Relaxed structures: Fm-3m Al(111) on C2/m SrBi2O4(100)

15 cells of Al(111) on 4 of SrBi2O4(100), with [2-31] along [011]; the film is strained by +2.0% and −0.1% in the plane and −0.6% along its normal. The learned potential PET-MAD placed the film on the substrate, for up to three pairs of terminations. DFT then relaxed up to 6 Å on each side of the interface, with the rest of the substrate held and the rest of the film rigid, and the same atoms of each slab alone.

The strained slab of Fm-3m Al(111) alone (Al90), relaxed in r2SCAN+rVV10:
90
Lattice="4.3374 6.0357 0 -13.0122 6.0357 0 0 0 25.6" pbc="T T F"
Al -0.135 0.57 7.091
Al -2.737 1.778 7.091
Al -5.34 2.985 7.091
Al -0.424 3.387 7.091
Al -7.942 4.192 7.091
Al -3.026 4.594 7.091
Al 1.889 4.997 7.091
Al -10.545 5.399 7.091
Al -5.629 5.801 7.091
Al -0.713 6.204 7.091
Al -8.231 7.008 7.091
Al -3.316 7.411 7.091
Al -10.834 8.216 7.091
Al -5.918 8.618 7.091
Al -8.521 9.825 7.091
Al 0.559 2.058 9.374
Al -2.044 3.265 9.374
Al -4.646 4.472 9.374
Al 0.269 4.875 9.374
Al -7.249 5.679 9.374
Al -2.333 6.082 9.374
Al 2.583 6.484 9.374
Al -9.851 6.886 9.374
Al -4.935 7.289 9.374
Al -0.02 7.691 9.374
Al -7.538 8.496 9.374
Al -2.622 8.898 9.374
Al -10.14 9.703 9.374
Al -5.225 10.105 9.374
Al -7.827 11.312 9.374
Al -1.085 1.932 11.658
Al -3.687 3.139 11.658
Al 1.228 3.542 11.658
Al -6.29 4.347 11.658
Al -1.374 4.749 11.658
Al 3.542 5.151 11.658
Al -8.892 5.554 11.658
Al -3.977 5.956 11.658
Al 0.939 6.359 11.658
Al -11.495 6.761 11.658
Al -6.579 7.163 11.658
Al -1.663 7.566 11.658
Al -9.181 8.37 11.658
Al -4.266 8.773 11.658
Al -6.868 9.98 11.658
Al -0.121 0.591 13.942
Al -2.724 1.798 13.942
Al -5.326 3.005 13.942
Al -0.41 3.408 13.942
Al -7.928 4.213 13.942
Al -3.013 4.615 13.942
Al 1.903 5.017 13.942
Al -10.531 5.42 13.942
Al -5.615 5.822 13.942
Al -0.699 6.224 13.942
Al -8.218 7.029 13.942
Al -3.302 7.432 13.942
Al -10.82 8.236 13.942
Al -5.904 8.639 13.942
Al -8.507 9.846 13.942
Al 0.557 2.077 16.222
Al -2.046 3.284 16.222
Al -4.648 4.492 16.222
Al 0.268 4.894 16.222
Al -7.251 5.699 16.222
Al -2.335 6.101 16.222
Al 2.581 6.504 16.222
Al -9.853 6.906 16.222
Al -4.937 7.308 16.222
Al -0.022 7.711 16.222
Al -7.54 8.515 16.222
Al -2.624 8.918 16.222
Al -10.142 9.723 16.222
Al -5.227 10.125 16.222
Al -7.829 11.332 16.222
Al -1.086 1.954 18.527
Al -3.688 3.161 18.527
Al 1.227 3.563 18.527
Al -6.291 4.368 18.527
Al -1.375 4.771 18.527
Al 3.541 5.173 18.527
Al -8.893 5.575 18.527
Al -3.978 5.978 18.527
Al 0.938 6.38 18.527
Al -11.496 6.782 18.527
Al -6.58 7.185 18.527
Al -1.664 7.587 18.527
Al -9.182 8.392 18.527
Al -4.267 8.794 18.527
Al -6.869 10.002 18.527
